Relaxed surfaces of RuC2N6 (Fmm2)

Miller indices refer to the conventional cell with roughly a = 10.0 Å, b = 7.3 Å, c = 7.3 Å. A slab's termination, or an adsorbate's site, needn't be the most stable one. Unless it was free, the lattice is the bulk crystal's, which may come from another functional.

A (100) slab (6 C, 18 N and 3 Ru atoms), relaxed in r2SCAN:
27
Lattice="5.2207 0 0 -0.0524 5.2204 0 0 0 31.5165" pbc="T T F"
N -0.046 5.215 7.217
N 5.213 0.008 8.319
N 2.066 0.002 10.269
C 3.225 0.006 10.273
Ru 5.205 0.015 10.272
C 5.194 1.995 10.273
N 5.187 3.155 10.269
N 0 0 12.224
N 2.604 2.591 12.703
N -0.032 5.2 13.327
N 2.585 2.61 13.806
N 2.607 0.541 15.758
C 0.592 2.612 15.758
Ru 2.573 2.622 15.758
N 4.653 2.608 15.758
C 2.562 4.602 15.758
N 2.585 2.61 17.711
N -0.032 5.2 18.19
N 2.604 2.591 18.814
N 0 0 19.293
N 2.066 0.002 21.248
C 3.225 0.006 21.243
Ru 5.205 0.015 21.244
C 5.194 1.995 21.243
N 5.187 3.155 21.248
N 5.213 0.008 23.197
N -0.046 5.215 24.299
